Relaxed surfaces of CuZn4Li (Amm2)

Miller indices refer to the conventional cell with roughly a = 4.2 Å, b = 8.1 Å, c = 4.7 Å. A slab's termination, or an adsorbate's site, needn't be the most stable one. Unless it was free, the lattice is the bulk crystal's, which may come from another functional.

A (001) slab (4 Cu, 4 Li and 16 Zn atoms), relaxed in r2SCAN with the first 12 atoms held:
24
Lattice="4.291 0 0 0 8.032 0 0 0 21.8119" pbc="T T F"
Zn 2.146 1.312 9.41
Li 2.146 4.016 9.371
Zn 2.146 6.72 9.41
Cu 0 0 10.104
Zn 0 2.676 10.14
Zn 0 5.356 10.14
Li 2.146 0 11.672
Zn 2.146 2.704 11.711
Zn 2.146 5.328 11.711
Zn 0 1.34 12.441
Cu 0 4.016 12.405
Zn 0 6.692 12.441
Li 2.146 0 6.797
Zn 2.146 2.751 7.207
Zn 2.146 5.281 7.207
Zn 0 1.397 7.797
Cu 0 4.016 7.776
Zn 0 6.635 7.797
Li 2.146 4.016 14.148
Zn 2.146 1.306 14.222
Zn 2.146 6.726 14.222
Cu 0 0 14.503
Zn 0 2.667 14.664
Zn 0 5.365 14.664

A (001) slab (4 Cu, 4 Li and 16 Zn atoms), relaxed in r2SCAN with the first 12 atoms held:
24
Lattice="4.291 0 0 0 8.032 0 0 0 21.8119" pbc="T T F"
Li 2.146 0 5.547
Zn 2.146 2.751 5.957
Zn 2.146 5.281 5.957
Zn 0 1.397 6.547
Cu 0 4.016 6.526
Zn 0 6.635 6.547
Li 2.146 4.016 8.121
Zn 2.146 1.312 8.16
Zn 2.146 6.72 8.16
Cu 0 0 8.854
Zn 0 2.676 8.89
Zn 0 5.356 8.89
Li 2.146 0 10.464
Zn 2.146 2.72 10.562
Zn 2.146 5.312 10.562
Zn 0 1.328 11.089
Cu 0 4.016 11.09
Zn 0 6.704 11.089
Zn 2.146 1.301 12.976
Li 2.146 4.016 13.002
Zn 2.146 6.731 12.976
Cu 0 0 13.173
Zn 0 2.651 13.344
Zn 0 5.381 13.344

A (001) slab (4 Cu, 4 Li and 16 Zn atoms), relaxed in r2SCAN with the first 12 atoms held:
24
Lattice="4.291 0 0 0 8.032 0 0 0 21.8119" pbc="T T F"
Zn 0 2.667 5.898
Zn 0 5.365 5.898
Cu 0 0 6.059
Zn 2.146 1.306 6.34
Zn 2.146 6.726 6.34
Li 2.146 4.016 6.414
Zn 0 1.34 8.121
Zn 0 6.692 8.121
Cu 0 4.016 8.157
Li 2.146 0 8.89
Zn 2.146 2.704 8.851
Zn 2.146 5.328 8.851
Zn 0 2.639 10.423
Zn 0 5.393 10.423
Cu 0 0 10.488
Li 2.146 4.016 11.109
Zn 2.146 1.265 11.16
Zn 2.146 6.767 11.16
Cu 0 4.016 12.747
Zn 0 1.396 12.784
Zn 0 6.636 12.784
Zn 2.146 2.757 13.316
Zn 2.146 5.275 13.316
Li 2.146 0 13.785

A (001) slab with H added as an adsorbate (8 Cu, 1 H, 8 Li and 32 Zn atoms), relaxed in r2SCAN with the first 24 atoms held:
49
Lattice="-8.582 0 0 -4.291 -8.032 0 0 0 21.8119" pbc="T T F"
Li -6.437 0 5.547
Li -2.146 0 5.547
Zn -10.728 -5.281 5.957
Zn -6.437 -5.281 5.957
Zn -6.437 -2.751 5.957
Zn -2.146 -2.751 5.957
Zn -8.582 -6.635 6.547
Zn -4.291 -6.635 6.547
Cu -8.582 -4.016 6.526
Cu -4.291 -4.016 6.526
Zn -8.582 -1.397 6.547
Zn -4.291 -1.397 6.547
Li -6.437 -4.016 8.121
Li -2.146 -4.016 8.121
Zn -10.728 -6.72 8.16
Zn -6.437 -6.72 8.16
Zn -6.437 -1.312 8.16
Zn -2.146 -1.312 8.16
Zn -8.582 -5.356 8.89
Zn -4.291 -5.356 8.89
Zn -8.582 -2.676 8.89
Zn -4.291 -2.676 8.89
Cu -4.291 0 8.854
Cu 0 0 8.854
Li -6.426 -8.016 10.5
Zn -10.715 -5.311 10.54
Zn -6.435 -5.308 10.541
Li -6.436 -0.005 10.484
Zn -6.419 -2.705 10.592
Zn -2.142 -2.713 10.557
Zn -8.575 -6.699 11.103
Zn -4.268 -6.68 11.131
Cu -8.572 -4.016 11.091
Cu -4.271 -4.029 11.088
Zn -8.585 -1.338 11.068
Zn -4.265 -1.333 11.094
Zn -10.655 -6.785 12.93
Li -10.656 -4.01 12.972
Li -6.347 -4.004 12.996
Zn -6.363 -1.286 13.045
Zn -2.087 -1.319 12.978
Zn -6.317 -6.746 13.059
Cu -8.49 -8.016 13.193
Cu -8.523 -0.055 13.153
Zn -8.435 -5.384 13.315
Zn -8.502 -2.65 13.335
Zn -4.231 -2.626 13.337
Zn -4.224 -5.335 13.39
H -11.131 -5.472 13.936

A (001) slab with H added as an adsorbate (8 Cu, 1 H, 8 Li and 32 Zn atoms), relaxed in r2SCAN with the first 24 atoms held:
49
Lattice="-8.582 0 0 -4.291 -8.032 0 0 0 21.8119" pbc="T T F"
Li -6.437 0 5.547
Li -2.146 0 5.547
Zn -10.728 -5.281 5.957
Zn -6.437 -5.281 5.957
Zn -6.437 -2.751 5.957
Zn -2.146 -2.751 5.957
Zn -8.582 -6.635 6.547
Zn -4.291 -6.635 6.547
Cu -8.582 -4.016 6.526
Cu -4.291 -4.016 6.526
Zn -8.582 -1.397 6.547
Zn -4.291 -1.397 6.547
Li -6.437 -4.016 8.121
Li -2.146 -4.016 8.121
Zn -10.728 -6.72 8.16
Zn -6.437 -6.72 8.16
Zn -6.437 -1.312 8.16
Zn -2.146 -1.312 8.16
Zn -8.582 -5.356 8.89
Zn -4.291 -5.356 8.89
Zn -8.582 -2.676 8.89
Zn -4.291 -2.676 8.89
Cu -4.291 0 8.854
Cu 0 0 8.854
Li -6.437 -8.008 10.503
Zn -10.728 -5.313 10.522
Zn -6.437 -5.307 10.542
Zn -2.146 -2.705 10.53
Li -6.437 -0.012 10.481
Zn -6.437 -2.71 10.604
Zn -8.591 -6.685 11.126
Zn -4.282 -6.685 11.126
Cu -8.591 -4.023 11.089
Cu -4.282 -4.023 11.089
Zn -8.601 -1.337 11.09
Zn -4.272 -1.337 11.09
Zn -10.728 -6.805 12.898
Li -2.146 -3.967 12.879
Li -6.437 -4.028 13.031
Zn -6.437 -1.299 13.044
Zn -2.146 -1.306 12.972
Zn -6.437 -6.737 13.057
Cu -4.275 -0.013 13.182
Cu -0.016 -0.013 13.182
Zn -8.576 -2.639 13.347
Zn -4.297 -2.639 13.347
Zn -8.603 -5.356 13.372
Zn -4.27 -5.356 13.372
H -10.728 -5.436 13.885

A (001) slab with H added as an adsorbate (8 Cu, 1 H, 8 Li and 32 Zn atoms), relaxed in r2SCAN with the first 24 atoms held:
49
Lattice="-8.582 0 0 -4.291 -8.032 0 0 0 21.8119" pbc="T T F"
Li -6.437 0 5.547
Li -2.146 0 5.547
Zn -10.728 -5.281 5.957
Zn -6.437 -5.281 5.957
Zn -6.437 -2.751 5.957
Zn -2.146 -2.751 5.957
Zn -8.582 -6.635 6.547
Zn -4.291 -6.635 6.547
Cu -8.582 -4.016 6.526
Cu -4.291 -4.016 6.526
Zn -8.582 -1.397 6.547
Zn -4.291 -1.397 6.547
Li -6.437 -4.016 8.121
Li -2.146 -4.016 8.121
Zn -10.728 -6.72 8.16
Zn -6.437 -6.72 8.16
Zn -6.437 -1.312 8.16
Zn -2.146 -1.312 8.16
Zn -8.582 -5.356 8.89
Zn -4.291 -5.356 8.89
Zn -8.582 -2.676 8.89
Zn -4.291 -2.676 8.89
Cu -4.291 0 8.854
Cu 0 0 8.854
Li -10.71 -8.03 10.487
Li -2.134 -0.011 10.471
Zn -10.714 -5.325 10.598
Zn -6.422 -5.302 10.55
Zn -6.418 -2.712 10.56
Zn -2.115 -2.722 10.564
Zn -8.538 -6.708 11.095
Zn -4.295 -6.703 11.062
Cu -8.552 -4.006 11.083
Cu -4.26 -4.025 11.092
Zn -4.255 -1.362 11.103
Zn -8.555 -1.317 11.121
Zn -10.622 -6.749 12.93
Zn -6.415 -6.72 12.943
Zn -6.382 -1.327 12.95
Li -10.678 -3.997 12.988
Li -6.409 -3.994 12.982
Zn -2.087 -1.294 12.972
Cu -12.814 -8.014 13.215
Cu -4.227 -0.017 13.18
Zn -4.332 -5.32 13.34
Zn -8.527 -5.371 13.362
Zn -8.532 -2.642 13.368
Zn -4.237 -2.639 13.385
H -12.011 -6.769 14.049

A (001) slab with CO added as an adsorbate (1 C, 8 Cu, 8 Li, 1 O and 32 Zn atoms), relaxed in r2SCAN with the first 24 atoms held:
50
Lattice="-8.582 0 0 -4.291 -8.032 0 0 0 21.8119" pbc="T T F"
Li -6.437 0 5.547
Li -2.146 0 5.547
Zn -10.728 -5.281 5.957
Zn -6.437 -5.281 5.957
Zn -6.437 -2.751 5.957
Zn -2.146 -2.751 5.957
Zn -8.582 -6.635 6.547
Zn -4.291 -6.635 6.547
Cu -8.582 -4.016 6.526
Cu -4.291 -4.016 6.526
Zn -8.582 -1.397 6.547
Zn -4.291 -1.397 6.547
Li -6.437 -4.016 8.121
Li -2.146 -4.016 8.121
Zn -10.728 -6.72 8.16
Zn -6.437 -6.72 8.16
Zn -6.437 -1.312 8.16
Zn -2.146 -1.312 8.16
Zn -8.582 -5.356 8.89
Zn -4.291 -5.356 8.89
Zn -8.582 -2.676 8.89
Zn -4.291 -2.676 8.89
Cu -4.291 0 8.854
Cu 0 0 8.854
Li -6.429 -0.001 10.455
Li -2.153 -0.001 10.455
Zn -10.741 -5.319 10.559
Zn -6.423 -5.319 10.559
Zn -6.449 -2.716 10.558
Zn -2.133 -2.716 10.558
Zn -8.582 -6.701 11.086
Cu -8.582 -4.036 11.073
Cu -4.291 -3.999 11.075
Zn -4.291 -1.334 11.086
Zn -4.291 -6.739 11.163
Zn -8.582 -1.294 11.161
Zn -10.715 -6.721 12.923
Zn -6.449 -6.721 12.923
Zn -6.423 -1.316 12.922
Zn -2.159 -1.316 12.922
Li -10.728 -4.019 13.014
Li -6.436 -4.019 13.014
Cu -4.291 -0.002 13.175
Zn -4.291 -5.335 13.316
Zn -8.582 -2.703 13.311
Zn -8.582 -5.405 13.378
Zn -4.291 -2.632 13.378
Cu -8.582 -0.003 13.388
C -8.582 -0.03 15.236
O -8.582 -0.043 16.374

A (001) slab with CO added as an adsorbate (1 C, 8 Cu, 8 Li, 1 O and 32 Zn atoms), relaxed in r2SCAN with the first 24 atoms held:
50
Lattice="-8.582 0 0 -4.291 -8.032 0 0 0 21.8119" pbc="T T F"
Zn -8.582 -5.365 5.898
Zn -4.291 -5.365 5.898
Zn -8.582 -2.667 5.898
Zn -4.291 -2.667 5.898
Cu -4.291 0 6.059
Cu 0 0 6.059
Zn -10.728 -6.726 6.34
Zn -6.437 -6.726 6.34
Zn -6.437 -1.306 6.34
Zn -2.146 -1.306 6.34
Li -6.437 -4.016 6.414
Li -2.146 -4.016 6.414
Zn -8.582 -6.692 8.121
Zn -4.291 -6.692 8.121
Zn -8.582 -1.34 8.121
Zn -4.291 -1.34 8.121
Cu -8.582 -4.016 8.157
Cu -4.291 -4.016 8.157
Zn -10.728 -5.328 8.851
Zn -6.437 -5.328 8.851
Zn -6.437 -2.704 8.851
Zn -2.146 -2.704 8.851
Li -6.437 0 8.89
Li -2.146 0 8.89
Zn -8.587 -5.379 10.43
Zn -4.286 -5.379 10.43
Zn -8.57 -2.631 10.401
Zn -4.303 -2.631 10.401
Cu -4.288 0 10.499
Cu -0.003 0 10.499
Li -6.437 -4.006 11.112
Zn -6.437 -6.763 11.172
Zn -10.728 -6.748 11.17
Li -2.146 -3.959 11.175
Zn -6.437 -1.267 11.176
Zn -2.146 -1.289 11.246
Cu -8.575 -4.009 12.731
Cu -4.298 -4.009 12.731
Zn -8.58 -6.631 12.805
Zn -4.293 -6.631 12.805
Zn -8.563 -1.398 12.789
Zn -4.31 -1.398 12.789
Zn -10.728 -5.282 13.326
Zn -6.437 -5.265 13.328
Zn -6.437 -2.747 13.349
Zn -2.146 -2.753 13.471
Li -10.728 -8.031 13.81
Li -6.437 -8.007 13.788
C -2.146 -2.484 15.442
O -2.146 -2.406 16.579

A (001) slab (8 Cu, 8 Li and 32 Zn atoms), relaxed in r2SCAN with the first 24 atoms held:
48
Lattice="-8.582 0 0 -4.291 -8.032 0 0 0 21.8119" pbc="T T F"
Li -6.437 0 5.547
Li -2.146 0 5.547
Zn -10.728 -5.281 5.957
Zn -6.437 -5.281 5.957
Zn -6.437 -2.751 5.957
Zn -2.146 -2.751 5.957
Zn -8.582 -6.635 6.547
Zn -4.291 -6.635 6.547
Cu -8.582 -4.016 6.526
Cu -4.291 -4.016 6.526
Zn -8.582 -1.397 6.547
Zn -4.291 -1.397 6.547
Li -6.437 -4.016 8.121
Li -2.146 -4.016 8.121
Zn -10.728 -6.72 8.16
Zn -6.437 -6.72 8.16
Zn -6.437 -1.312 8.16
Zn -2.146 -1.312 8.16
Zn -8.582 -5.356 8.89
Zn -4.291 -5.356 8.89
Zn -8.582 -2.676 8.89
Zn -4.291 -2.676 8.89
Cu -4.291 0 8.854
Cu 0 0 8.854
Li -6.435 -0.001 10.475
Li -2.147 -0.001 10.475
Zn -10.728 -5.316 10.572
Zn -6.436 -5.316 10.572
Zn -6.437 -2.718 10.573
Zn -2.145 -2.718 10.573
Zn -8.582 -6.701 11.101
Zn -4.291 -6.702 11.104
Cu -8.582 -4.017 11.092
Cu -4.291 -4.017 11.092
Zn -8.582 -1.332 11.104
Zn -4.291 -1.333 11.101
Zn -10.728 -6.737 12.987
Zn -6.436 -6.737 12.987
Li -10.728 -4.018 13.022
Li -6.436 -4.018 13.022
Zn -6.437 -1.299 12.986
Zn -2.145 -1.299 12.986
Cu -4.291 -0.002 13.191
Cu 0 -0.002 13.193
Zn -8.582 -5.388 13.361
Zn -4.291 -5.386 13.363
Zn -8.582 -2.649 13.363
Zn -4.291 -2.647 13.361
